Relaxed structures from a DFT study of these cases:
- tricarbonyl(trimethylenemethane)ruthenium adsorbed on a full inhibitor layer of methanethiol (bound by MeSH → CH3S* + ½ H2; 6.3 per nm²) on bare Ru(0001)
- the reaction Ru(tmm)(CO)3 → Ru(tmm)(CO)2* + CO* (Ru(tmm)(CO)3 = tricarbonyl(trimethylenemethane)ruthenium) at a full inhibitor layer of methanethiol (bound by MeSH → CH3S* + ½ H2; 6.3 per nm²) on bare Ru(0001)
- the reaction [CH3S]* + Ru(tmm)(CO)3 → [CH3S]Ru(tmm)(CO)2* + CO (Ru(tmm)(CO)3 = tricarbonyl(trimethylenemethane)ruthenium) at a full inhibitor layer of methanethiol (bound by MeSH → CH3S* + ½ H2; 6.3 per nm²) on bare Ru(0001)
- the reaction Ru(tmm)(CO)3 → C7H5O3Ru* + H* (by C-H scission; Ru(tmm)(CO)3 = tricarbonyl(trimethylenemethane)ruthenium) at a full inhibitor layer of methanethiol (bound by MeSH → CH3S* + ½ H2; 6.3 per nm²) on bare Ru(0001)
- tricarbonyl(trimethylenemethane)ruthenium adsorbed on a full inhibitor layer of methanethiol (bound by MeSH → CH3S* + ½ H2; 6.3 per nm²), less one molecule per cell, on bare Ru(0001)
- the reaction [CH3S]* + Ru(tmm)(CO)3 → [CH3S]Ru(tmm)(CO)2* + CO (Ru(tmm)(CO)3 = tricarbonyl(trimethylenemethane)ruthenium) at a full inhibitor layer of methanethiol (bound by MeSH → CH3S* + ½ H2; 6.3 per nm²), less one molecule per cell, on bare Ru(0001)
- the reaction Ru(tmm)(CO)3 → C7H5O3Ru* + H* (by C-H scission; Ru(tmm)(CO)3 = tricarbonyl(trimethylenemethane)ruthenium) at a full inhibitor layer of methanethiol (bound by MeSH → CH3S* + ½ H2; 6.3 per nm²), less one molecule per cell, on bare Ru(0001)
- the reaction Ru(tmm)(CO)3 → Ru(tmm)(CO)2* + CO* (Ru(tmm)(CO)3 = tricarbonyl(trimethylenemethane)ruthenium) at a full inhibitor layer of methanethiol (bound by MeSH → CH3S* + ½ H2; 6.3 per nm²), less one molecule per cell, on bare Ru(0001)

They can include metastable forms and reference structures, such as a clean host or a free molecule. Learned potentials proposed many of the starting structures, and made any amorphous part.

A slab (C16H33O3Ru101S9), relaxed in r2SCAN+rVV10 with the first 50 atoms held:
162
Lattice="13.485 0 0 -6.7425 11.6784 0 0 0 27.5" pbc="T T F"
Ru 0 1.557 6
Ru 2.697 1.557 6
Ru 5.394 1.557 6
Ru 8.091 1.557 6
Ru 10.788 1.557 6
Ru -1.349 3.893 6
Ru 1.348 3.893 6
Ru 4.045 3.893 6
Ru 6.742 3.893 6
Ru 9.439 3.893 6
Ru -2.697 6.229 6
Ru 0 6.229 6
Ru 2.697 6.229 6
Ru 5.394 6.229 6
Ru 8.091 6.229 6
Ru -4.046 8.564 6
Ru -1.349 8.564 6
Ru 1.348 8.564 6
Ru 4.045 8.564 6
Ru 6.742 8.564 6
Ru -5.394 10.9 6
Ru -2.697 10.9 6
Ru 0 10.9 6
Ru 2.697 10.9 6
Ru 5.394 10.9 6
Ru 1.348 0.779 8.126
Ru 4.045 0.779 8.126
Ru 6.742 0.779 8.126
Ru 9.439 0.779 8.126
Ru 12.136 0.779 8.126
Ru 0 3.114 8.126
Ru 2.697 3.114 8.126
Ru 5.394 3.114 8.126
Ru 8.091 3.114 8.126
Ru 10.788 3.114 8.126
Ru -1.349 5.45 8.126
Ru 1.348 5.45 8.126
Ru 4.045 5.45 8.126
Ru 6.742 5.45 8.126
Ru 9.439 5.45 8.126
Ru -2.697 7.786 8.126
Ru 0 7.786 8.126
Ru 2.697 7.786 8.126
Ru 5.394 7.786 8.126
Ru 8.091 7.786 8.126
Ru -4.046 10.121 8.126
Ru -1.349 10.121 8.126
Ru 1.348 10.121 8.126
Ru 4.045 10.121 8.126
Ru 6.742 10.121 8.126
Ru 2.701 1.55 10.245
Ru 10.796 1.537 10.249
Ru 0.009 1.555 10.231
Ru 5.396 1.555 10.24
Ru -1.34 3.891 10.239
Ru 1.346 3.887 10.24
Ru 4.051 3.888 10.243
Ru 9.443 3.896 10.234
Ru 0.005 6.225 10.226
Ru 2.701 6.222 10.228
Ru 6.752 8.55 10.246
Ru -4.044 8.56 10.226
Ru 1.358 8.572 10.235
Ru -5.386 10.905 10.235
Ru -2.696 10.883 10.25
Ru -0.002 10.894 10.248
Ru 2.692 10.898 10.217
Ru 8.088 1.564 10.256
Ru 6.745 3.889 10.264
Ru -2.705 6.245 10.274
Ru 5.409 6.22 10.254
Ru 8.091 6.23 10.255
Ru -1.362 8.55 10.254
Ru 4.049 8.576 10.284
Ru 5.377 10.897 10.273
Ru 1.387 0.769 12.333
Ru 4.032 0.791 12.273
Ru 6.693 0.783 12.323
Ru 9.435 0.79 12.307
Ru 12.143 0.805 12.328
Ru 0.011 3.12 12.316
Ru 2.718 3.086 12.267
Ru 5.376 3.125 12.341
Ru 8.109 3.095 12.316
Ru 10.797 3.111 12.283
Ru -1.296 5.427 12.305
Ru 1.355 5.424 12.303
Ru 4.033 5.446 12.292
Ru 9.429 5.425 12.316
Ru 8.083 7.744 12.318
Ru -0.009 7.784 12.271
Ru 2.667 7.77 12.311
Ru 5.442 7.755 12.314
Ru 1.329 10.097 12.302
Ru 6.736 10.107 12.276
Ru -4.055 10.167 12.312
Ru -1.333 10.169 12.335
Ru 6.721 5.393 12.365
Ru 4.091 10.089 12.55
Ru -2.648 7.784 12.554
S 0.085 1.608 14.037
S 2.672 6.169 14.031
S -4.183 8.678 14.016
S 2.537 10.956 13.998
S 9.615 3.932 14.058
S -1.123 6.998 14.112
S 5.604 9.349 14.117
S 5.79 4.293 14.334
S -0.901 11.417 14.302
H 3.494 0.026 14.993
H 7.257 2.442 15.044
H 4.391 1.566 15.055
C 4.444 0.495 15.259
C 6.79 3.3 15.525
H 5.438 11.265 15.543
H -2.177 4.614 15.607
H -0.627 8.846 15.567
C 10.323 4.164 15.736
C -0.581 7.763 15.692
C 5.697 10.222 15.725
C 0.492 1.977 15.789
H 1.417 2.552 15.784
C 2.777 5.693 15.801
H 0.454 7.455 15.837
C -3.789 8.686 15.805
C 2.398 10.718 15.801
H 3.499 4.875 15.858
H 7.545 3.939 15.979
H -2.886 9.277 15.95
H 2.547 9.66 16.013
H 1.79 5.375 16.134
H 5.592 6.694 16.083
H 7.279 7.387 16.149
H -3.635 7.655 16.122
H 6.728 10.144 16.068
H 1.383 11.023 16.061
H -0.322 2.562 16.218
H 10.397 3.187 16.214
H 4.668 0.328 16.315
H 0.626 1.041 16.332
H 6.089 2.968 16.294
H 9.668 4.821 16.311
H -4.624 9.139 16.34
H 3.133 11.334 16.316
H 3.121 6.55 16.38
H 5.024 9.756 16.442
H -1.205 7.419 16.516
C 6.497 6.838 16.66
C 6.855 5.865 17.64
H 4.833 5.11 17.818
H 8.804 6.749 18.013
C 5.76 5.282 18.35
O 3.293 8.423 18.434
C 7.986 6.193 18.454
C 4.371 8.066 18.595
O 7.551 10.156 18.718
Ru 6.159 7.437 18.813
C 7.014 9.144 18.761
H 5.97 4.613 19.175
H 8.244 5.54 19.279
C 6.124 7.255 20.719
O 6.116 7.108 21.853

A slab (C16H33O3Ru101S9), relaxed in r2SCAN+rVV10 with the first 50 atoms held:
162
Lattice="13.485 0 0 -6.7425 11.6784 0 0 0 27.5" pbc="T T F"
Ru 0 1.557 6
Ru 2.697 1.557 6
Ru 5.394 1.557 6
Ru 8.091 1.557 6
Ru 10.788 1.557 6
Ru -1.349 3.893 6
Ru 1.348 3.893 6
Ru 4.045 3.893 6
Ru 6.742 3.893 6
Ru 9.439 3.893 6
Ru -2.697 6.229 6
Ru 0 6.229 6
Ru 2.697 6.229 6
Ru 5.394 6.229 6
Ru 8.091 6.229 6
Ru -4.046 8.564 6
Ru -1.349 8.564 6
Ru 1.348 8.564 6
Ru 4.045 8.564 6
Ru 6.742 8.564 6
Ru -5.394 10.9 6
Ru -2.697 10.9 6
Ru 0 10.9 6
Ru 2.697 10.9 6
Ru 5.394 10.9 6
Ru 1.348 0.779 8.126
Ru 4.045 0.779 8.126
Ru 6.742 0.779 8.126
Ru 9.439 0.779 8.126
Ru 12.136 0.779 8.126
Ru 0 3.114 8.126
Ru 2.697 3.114 8.126
Ru 5.394 3.114 8.126
Ru 8.091 3.114 8.126
Ru 10.788 3.114 8.126
Ru -1.349 5.45 8.126
Ru 1.348 5.45 8.126
Ru 4.045 5.45 8.126
Ru 6.742 5.45 8.126
Ru 9.439 5.45 8.126
Ru -2.697 7.786 8.126
Ru 0 7.786 8.126
Ru 2.697 7.786 8.126
Ru 5.394 7.786 8.126
Ru 8.091 7.786 8.126
Ru -4.046 10.121 8.126
Ru -1.349 10.121 8.126
Ru 1.348 10.121 8.126
Ru 4.045 10.121 8.126
Ru 6.742 10.121 8.126
Ru 2.707 1.552 10.225
Ru 8.106 1.56 10.243
Ru 1.341 3.901 10.206
Ru 4.051 3.89 10.231
Ru 6.739 3.868 10.242
Ru 9.442 3.885 10.221
Ru 0.013 6.207 10.242
Ru 2.706 6.221 10.225
Ru 8.099 6.223 10.246
Ru -4.032 8.563 10.205
Ru 1.351 8.57 10.229
Ru 6.748 8.561 10.236
Ru -5.39 10.907 10.221
Ru -2.689 10.901 10.24
Ru 0.011 10.895 10.221
Ru 2.713 10.89 10.226
Ru 0.021 1.56 10.254
Ru 5.388 1.576 10.261
Ru 10.789 1.559 10.272
Ru -1.357 3.881 10.262
Ru -2.701 6.236 10.27
Ru 5.4 6.217 10.257
Ru -1.362 8.538 10.251
Ru 4.066 8.592 10.268
Ru 5.383 10.882 10.265
Ru 1.377 0.718 12.307
Ru 6.747 0.765 12.295
Ru 9.421 0.771 12.322
Ru 12.182 0.781 12.296
Ru 2.707 3.094 12.321
Ru 8.084 3.092 12.291
Ru 4.055 5.426 12.342
Ru 6.725 5.444 12.31
Ru -1.344 5.476 12.303
Ru 9.422 5.46 12.306
Ru 5.465 7.738 12.319
Ru 0.023 7.794 12.299
Ru 2.696 7.797 12.263
Ru 8.109 7.771 12.277
Ru -4.068 10.123 12.253
Ru -1.297 10.126 12.275
Ru 1.364 10.096 12.29
Ru 6.733 10.129 12.301
Ru -0.007 3.107 12.4
Ru 1.376 5.48 12.405
Ru 4.079 0.739 12.471
Ru 5.427 3.125 12.465
Ru 10.786 3.107 12.556
Ru -2.643 7.771 12.552
Ru 4.129 10.092 12.6
C 1.341 3.909 13.7
C 2.835 1.595 13.872
S 9.249 3.976 14.026
S -4.164 8.74 14.009
S -1.249 2.258 14.075
S 2.651 6.454 14.05
S -1.205 6.88 14.101
S 2.536 10.887 14.059
S -1.175 11.508 14.063
S 5.967 6.401 14.281
O 1.9 0.968 14.433
S 5.7 9.786 14.356
C 5.686 2.936 14.559
Ru 3.805 3.292 14.649
O 1.579 3.836 14.919
O 6.621 2.702 15.257
H 8.191 6.568 15.272
H 13.457 0.039 15.418
H 11.681 0.102 15.55
C 7.179 6.823 15.583
H 1.132 7.449 15.576
C 5.813 11.137 15.6
C 1.97 6.766 15.715
C -3.988 9.33 15.732
C -0.948 2.752 15.8
C 9.311 3.695 15.826
H -0.973 3.839 15.84
C -1.756 6.815 15.85
H 7.094 7.891 15.79
H -3.001 9.776 15.823
C 2.627 10.376 15.83
C -0.813 11.257 15.839
H -2.778 6.436 15.87
H 3.452 9.674 15.933
H -4.752 10.095 15.864
H -0.429 10.243 15.942
H 9.306 2.617 15.984
H 6.667 0.324 16.131
H 0.054 2.408 16.052
H 1.66 5.807 16.131
H 1.686 9.895 16.08
H 8.408 4.129 16.249
H 10.209 4.157 16.232
H 2.751 7.224 16.32
H -1.709 7.816 16.274
H 11.779 2.301 16.439
H -1.079 6.15 16.386
H -4.123 8.51 16.435
H -1.726 11.39 16.414
H 3.072 1.317 16.514
C 3.783 2.142 16.476
C 4.274 4.383 16.469
H 3.985 5.429 16.517
H 6.881 6.249 16.463
H 2.78 11.256 16.453
H 5.34 4.24 16.648
H 5.862 10.647 16.575
H 4.812 1.846 16.666
C 3.419 3.397 17.138
C 2.338 3.625 17.914
H 1.689 2.812 18.221
H 2.097 4.622 18.264

A slab (C9H27Ru100S9), relaxed in r2SCAN+rVV10 with the first 50 atoms held:
145
Lattice="13.485 0 0 -6.7425 11.6784 0 0 0 25" pbc="T T F"
Ru 0 1.557 6
Ru 2.697 1.557 6
Ru 5.394 1.557 6
Ru 8.091 1.557 6
Ru 10.788 1.557 6
Ru -1.349 3.893 6
Ru 1.348 3.893 6
Ru 4.045 3.893 6
Ru 6.742 3.893 6
Ru 9.439 3.893 6
Ru -2.697 6.229 6
Ru 0 6.229 6
Ru 2.697 6.229 6
Ru 5.394 6.229 6
Ru 8.091 6.229 6
Ru -4.046 8.564 6
Ru -1.349 8.564 6
Ru 1.348 8.564 6
Ru 4.045 8.564 6
Ru 6.742 8.564 6
Ru -5.394 10.9 6
Ru -2.697 10.9 6
Ru 0 10.9 6
Ru 2.697 10.9 6
Ru 5.394 10.9 6
Ru 1.348 0.779 8.126
Ru 4.045 0.779 8.126
Ru 6.742 0.779 8.126
Ru 9.439 0.779 8.126
Ru 12.136 0.779 8.126
Ru 0 3.114 8.126
Ru 2.697 3.114 8.126
Ru 5.394 3.114 8.126
Ru 8.091 3.114 8.126
Ru 10.788 3.114 8.126
Ru -1.349 5.45 8.126
Ru 1.348 5.45 8.126
Ru 4.045 5.45 8.126
Ru 6.742 5.45 8.126
Ru 9.439 5.45 8.126
Ru -2.697 7.786 8.126
Ru 0 7.786 8.126
Ru 2.697 7.786 8.126
Ru 5.394 7.786 8.126
Ru 8.091 7.786 8.126
Ru -4.046 10.121 8.126
Ru -1.349 10.121 8.126
Ru 1.348 10.121 8.126
Ru 4.045 10.121 8.126
Ru 6.742 10.121 8.126
Ru 0.015 1.549 10.239
Ru 2.697 1.556 10.241
Ru 5.399 1.557 10.235
Ru 1.356 3.893 10.245
Ru 4.05 3.882 10.242
Ru 9.449 3.892 10.225
Ru 0.008 6.217 10.232
Ru 2.701 6.225 10.228
Ru 5.405 6.222 10.25
Ru 8.09 6.234 10.237
Ru -4.045 8.559 10.211
Ru 1.361 8.569 10.235
Ru 6.754 8.558 10.239
Ru -5.384 10.907 10.229
Ru -0.002 10.897 10.243
Ru 2.702 10.898 10.224
Ru 8.098 1.57 10.261
Ru 10.791 1.553 10.268
Ru -1.357 3.877 10.272
Ru 6.745 3.888 10.261
Ru -2.696 6.239 10.275
Ru -1.365 8.553 10.256
Ru 4.044 8.579 10.278
Ru -2.693 10.882 10.251
Ru 5.386 10.874 10.251
Ru 1.399 0.769 12.283
Ru 4.031 0.8 12.271
Ru 6.698 0.781 12.322
Ru 9.417 0.78 12.326
Ru 12.185 0.788 12.286
Ru 0.073 3.099 12.329
Ru 2.699 3.057 12.275
Ru 5.39 3.134 12.342
Ru 8.096 3.09 12.316
Ru -1.301 5.446 12.316
Ru 1.359 5.427 12.306
Ru 4.033 5.447 12.29
Ru 9.418 5.443 12.29
Ru -0.002 7.789 12.274
Ru 2.683 7.779 12.315
Ru 5.438 7.776 12.277
Ru 8.066 7.751 12.305
Ru 1.34 10.101 12.289
Ru 6.738 10.117 12.306
Ru -4.062 10.175 12.305
Ru -1.329 10.17 12.335
Ru 6.721 5.411 12.354
Ru 10.838 3.086 12.537
Ru -2.652 7.775 12.563
Ru 4.114 10.074 12.563
S 2.681 6.188 14.026
S -4.213 8.685 13.986
S 2.537 10.903 14.006
S -1.187 2.169 14.074
S 9.433 4.058 14.057
S -1.125 7.004 14.09
S 5.751 4.353 14.323
S -0.869 11.402 14.31
H 5.613 7.441 14.439
S 5.642 9.97 14.351
H -3.216 11.674 14.996
H 4.405 1.541 15.054
C 5.633 8.304 15.131
H 7.277 2.596 15.168
C 4.472 0.473 15.262
C 6.693 3.407 15.599
H -2.41 4.81 15.644
C 10.026 4.527 15.735
H 6.544 8.202 15.724
H -0.874 8.751 15.706
H 10.768 1.483 15.78
C 11.831 1.725 15.786
C 2.878 5.781 15.801
C -0.908 7.663 15.783
H 4.751 8.249 15.771
C -4.097 8.853 15.802
C 2.523 10.484 15.784
H 2.525 4.76 15.937
H 2.381 9.405 15.853
H 12.42 0.846 16.05
H 9.424 5.379 16.05
H 3.937 5.846 16.048
H -3.161 9.354 16.045
H 7.335 4.097 16.146
H 0.046 7.279 16.144
H -4.943 9.468 16.111
H 3.471 10.783 16.231
H 1.681 11.013 16.23
H 4.696 0.31 16.319
H 5.938 3.006 16.277
H -4.146 7.866 16.262
H 9.894 3.695 16.425
H 2.288 6.479 16.395
H -1.72 7.326 16.427
H -1.437 2.557 16.453

A slab (C16H33O3Ru101S9), relaxed in r2SCAN+rVV10 with the first 50 atoms held:
162
Lattice="13.485 0 0 -6.7425 11.6784 0 0 0 27.5" pbc="T T F"
Ru 0 1.557 6
Ru 2.697 1.557 6
Ru 5.394 1.557 6
Ru 8.091 1.557 6
Ru 10.788 1.557 6
Ru -1.349 3.893 6
Ru 1.348 3.893 6
Ru 4.045 3.893 6
Ru 6.742 3.893 6
Ru 9.439 3.893 6
Ru -2.697 6.229 6
Ru 0 6.229 6
Ru 2.697 6.229 6
Ru 5.394 6.229 6
Ru 8.091 6.229 6
Ru -4.046 8.564 6
Ru -1.349 8.564 6
Ru 1.348 8.564 6
Ru 4.045 8.564 6
Ru 6.742 8.564 6
Ru -5.394 10.9 6
Ru -2.697 10.9 6
Ru 0 10.9 6
Ru 2.697 10.9 6
Ru 5.394 10.9 6
Ru 1.348 0.779 8.126
Ru 4.045 0.779 8.126
Ru 6.742 0.779 8.126
Ru 9.439 0.779 8.126
Ru 12.136 0.779 8.126
Ru 0 3.114 8.126
Ru 2.697 3.114 8.126
Ru 5.394 3.114 8.126
Ru 8.091 3.114 8.126
Ru 10.788 3.114 8.126
Ru -1.349 5.45 8.126
Ru 1.348 5.45 8.126
Ru 4.045 5.45 8.126
Ru 6.742 5.45 8.126
Ru 9.439 5.45 8.126
Ru -2.697 7.786 8.126
Ru 0 7.786 8.126
Ru 2.697 7.786 8.126
Ru 5.394 7.786 8.126
Ru 8.091 7.786 8.126
Ru -4.046 10.121 8.126
Ru -1.349 10.121 8.126
Ru 1.348 10.121 8.126
Ru 4.045 10.121 8.126
Ru 6.742 10.121 8.126
Ru 0.016 1.556 10.222
Ru 2.698 1.556 10.229
Ru 5.382 1.559 10.248
Ru 8.109 1.571 10.241
Ru 6.747 3.888 10.249
Ru 9.447 3.893 10.212
Ru 0.025 6.211 10.244
Ru 2.697 6.214 10.242
Ru 5.393 6.228 10.245
Ru 8.098 6.233 10.221
Ru -1.36 8.538 10.247
Ru -4.043 8.558 10.2
Ru 1.36 8.571 10.231
Ru 6.747 8.555 10.235
Ru -5.379 10.91 10.236
Ru -2.702 10.893 10.249
Ru 0.011 10.891 10.219
Ru 2.707 10.896 10.218
Ru 10.795 1.557 10.262
Ru -1.359 3.885 10.268
Ru 1.372 3.883 10.29
Ru 4.023 3.861 10.298
Ru -2.69 6.239 10.27
Ru 4.056 8.591 10.251
Ru 5.386 10.879 10.255
Ru 1.361 0.79 12.347
Ru 6.754 0.776 12.283
Ru 9.425 0.774 12.307
Ru 12.182 0.797 12.287
Ru 0.014 3.136 12.312
Ru 8.091 3.084 12.309
Ru 5.452 3.153 12.337
Ru -1.315 5.446 12.314
Ru 4.055 5.447 12.302
Ru 6.729 5.444 12.308
Ru 9.42 5.437 12.275
Ru 1.388 5.472 12.35
Ru 8.061 7.743 12.289
Ru 0.006 7.794 12.283
Ru 2.694 7.766 12.272
Ru 5.423 7.784 12.262
Ru -4.051 10.071 12.318
Ru -1.307 10.127 12.282
Ru 1.348 10.098 12.291
Ru 6.717 10.101 12.336
Ru 4.106 0.743 12.445
Ru 2.67 3.146 12.542
Ru 10.84 3.093 12.527
Ru -2.653 7.766 12.517
Ru 4.099 10.08 12.584
H -5.402 10.963 13.294
C 2.695 1.452 13.651
S 9.374 4.031 14.023
S -4.234 8.594 14.027
S 2.526 10.963 14.024
S -1.154 11.549 14.04
S -1.242 2.173 14.099
S -1.171 6.968 14.092
H 2.434 3.754 14.186
S 5.64 4.566 14.194
S 2.455 6.542 14.198
S 5.596 9.889 14.379
H 4.788 7.614 14.871
H 6.558 7.728 15.013
C 2.756 1.384 15.107
C 5.615 8.241 15.214
H 1.101 8.276 15.222
H 0.68 0.908 15.276
H 4.738 2.182 15.252
H 7.281 3.294 15.457
C 1.77 7.505 15.603
H 10.509 1.663 15.662
C 6.546 4.055 15.714
C 9.81 4.537 15.735
H -2.613 4.765 15.742
H -1.676 8.649 15.715
H -5.415 9.745 15.731
C 1.574 1.145 15.84
C 11.581 1.81 15.769
C 3.882 1.875 15.839
C -1.617 7.565 15.772
C -4.524 9.115 15.761
C -0.817 11.27 15.816
H 9.222 5.429 15.946
H -0.073 10.476 15.859
C 2.683 10.904 15.853
Ru 2.261 3.343 16.03
H 12.061 0.894 16.113
C 0.581 4.253 16.055
H 7.023 4.938 16.137
H -2.578 7.14 16.052
H 2.628 7.943 16.114
H -3.67 9.694 16.109
H 3.742 10.899 16.107
H 2.2 10.002 16.217
H 8.931 0.11 16.254
H 6.313 0.509 16.258
O -0.412 4.785 16.281
H 1.253 6.834 16.288
H 5.502 8.424 16.286
H -1.734 10.966 16.319
H 11.801 2.637 16.441
H 5.814 3.667 16.42
H 9.567 3.747 16.445
C 3.371 4.875 16.388
H -4.69 8.241 16.392
H -0.847 7.249 16.47
H 1.634 0.744 16.846
H 4.095 1.453 16.815
O 4.013 5.67 16.914
C 2.176 3.007 17.877
O 2.138 2.827 19.009

A slab (C16H33O3Ru101S9), relaxed in r2SCAN+rVV10 with the first 50 atoms held:
162
Lattice="13.485 0 0 -6.7425 11.6784 0 0 0 27.5" pbc="T T F"
Ru 0 1.557 6
Ru 2.697 1.557 6
Ru 5.394 1.557 6
Ru 8.091 1.557 6
Ru 10.788 1.557 6
Ru -1.349 3.893 6
Ru 1.348 3.893 6
Ru 4.045 3.893 6
Ru 6.742 3.893 6
Ru 9.439 3.893 6
Ru -2.697 6.229 6
Ru 0 6.229 6
Ru 2.697 6.229 6
Ru 5.394 6.229 6
Ru 8.091 6.229 6
Ru -4.046 8.564 6
Ru -1.349 8.564 6
Ru 1.348 8.564 6
Ru 4.045 8.564 6
Ru 6.742 8.564 6
Ru -5.394 10.9 6
Ru -2.697 10.9 6
Ru 0 10.9 6
Ru 2.697 10.9 6
Ru 5.394 10.9 6
Ru 1.348 0.779 8.126
Ru 4.045 0.779 8.126
Ru 6.742 0.779 8.126
Ru 9.439 0.779 8.126
Ru 12.136 0.779 8.126
Ru 0 3.114 8.126
Ru 2.697 3.114 8.126
Ru 5.394 3.114 8.126
Ru 8.091 3.114 8.126
Ru 10.788 3.114 8.126
Ru -1.349 5.45 8.126
Ru 1.348 5.45 8.126
Ru 4.045 5.45 8.126
Ru 6.742 5.45 8.126
Ru 9.439 5.45 8.126
Ru -2.697 7.786 8.126
Ru 0 7.786 8.126
Ru 2.697 7.786 8.126
Ru 5.394 7.786 8.126
Ru 8.091 7.786 8.126
Ru -4.046 10.121 8.126
Ru -1.349 10.121 8.126
Ru 1.348 10.121 8.126
Ru 4.045 10.121 8.126
Ru 6.742 10.121 8.126
Ru 5.384 1.548 10.247
Ru 0.008 1.554 10.229
Ru 2.721 1.576 10.231
Ru 8.105 1.569 10.246
Ru 6.753 3.885 10.242
Ru 9.447 3.891 10.218
Ru 0.021 6.209 10.247
Ru 2.692 6.22 10.246
Ru 5.399 6.23 10.238
Ru 8.105 6.234 10.222
Ru -4.04 8.565 10.2
Ru 1.358 8.566 10.239
Ru 6.747 8.554 10.234
Ru -5.385 10.902 10.229
Ru 0.009 10.891 10.225
Ru 2.705 10.892 10.22
Ru 10.793 1.551 10.265
Ru -1.362 3.883 10.267
Ru 1.365 3.888 10.272
Ru 4.03 3.867 10.257
Ru -2.695 6.237 10.273
Ru -1.364 8.539 10.251
Ru 4.05 8.586 10.26
Ru -2.696 10.905 10.25
Ru 5.384 10.877 10.252
Ru 1.38 0.758 12.27
Ru 6.744 0.773 12.292
Ru 9.418 0.767 12.311
Ru 12.183 0.798 12.283
Ru 0.003 3.117 12.326
Ru 5.441 3.146 12.323
Ru 8.088 3.082 12.314
Ru 4.064 5.435 12.294
Ru 6.723 5.446 12.289
Ru 9.418 5.442 12.292
Ru -1.33 5.452 12.313
Ru -0.004 7.79 12.296
Ru 2.696 7.757 12.292
Ru 5.423 7.781 12.264
Ru 8.071 7.759 12.285
Ru -4.075 10.112 12.278
Ru -1.306 10.135 12.282
Ru 1.345 10.094 12.294
Ru 6.738 10.106 12.297
Ru 2.713 3.065 12.447
Ru 1.399 5.49 12.396
Ru 4.037 0.765 12.53
Ru 10.833 3.081 12.54
Ru -2.673 7.77 12.529
Ru 4.11 10.08 12.577
H 1.38 3.938 13.36
C 2.648 1.522 13.883
H 1.528 1.024 13.97
S 9.36 4.013 14.029
S -4.262 8.691 14.005
S 2.532 10.935 14.026
S -1.169 11.546 14.045
S 12.233 2.143 14.115
S 5.561 4.621 14.129
S -1.226 6.925 14.091
S 2.442 6.546 14.24
S 5.644 9.955 14.361
H 6.361 7.631 14.75
H 4.644 7.881 15.17
H 0.962 8.208 15.229
C 5.643 8.317 15.212
C 2.906 1.461 15.321
H 4.843 2.404 15.358
H 7.225 3.63 15.551
C 1.581 7.4 15.615
H 10.567 1.475 15.679
C 6.458 4.384 15.714
C 11.638 1.638 15.767
C 9.816 4.304 15.782
H -2.604 4.521 15.815
C -1.758 7.291 15.807
C -4.55 9.022 15.782
H -5.39 9.716 15.813
H -0.223 10.237 15.785
C -0.897 11.093 15.793
H 0.929 0.741 15.86
H -2.786 6.958 15.92
H -1.685 8.367 15.948
C 2.647 10.795 15.851
H 12.144 0.704 16.008
C 4.07 1.975 15.982
H 6.894 5.342 15.994
H 9.232 5.157 16.123
H 3.698 10.779 16.131
H 0.985 6.667 16.156
H -3.666 9.49 16.21
H 2.157 9.874 16.154
H -1.856 10.836 16.241
H 6.29 0.257 16.319
C 1.896 1.042 16.253
H 2.365 7.771 16.276
H 8.693 8.094 16.3
H 5.921 8.491 16.254
H 2.139 11.657 16.283
H 9.575 3.427 16.38
H 11.87 2.41 16.496
C 0.625 3.99 16.461
H 5.746 4.06 16.467
O -0.4 4.527 16.523
H -1.109 6.759 16.496
Ru 2.347 3.201 16.57
C 3.292 4.854 16.71
H 4.418 1.439 16.858
O 3.901 5.782 17.03
H 2.213 0.495 17.136
C 2.397 2.883 18.415
O 2.362 2.697 19.551
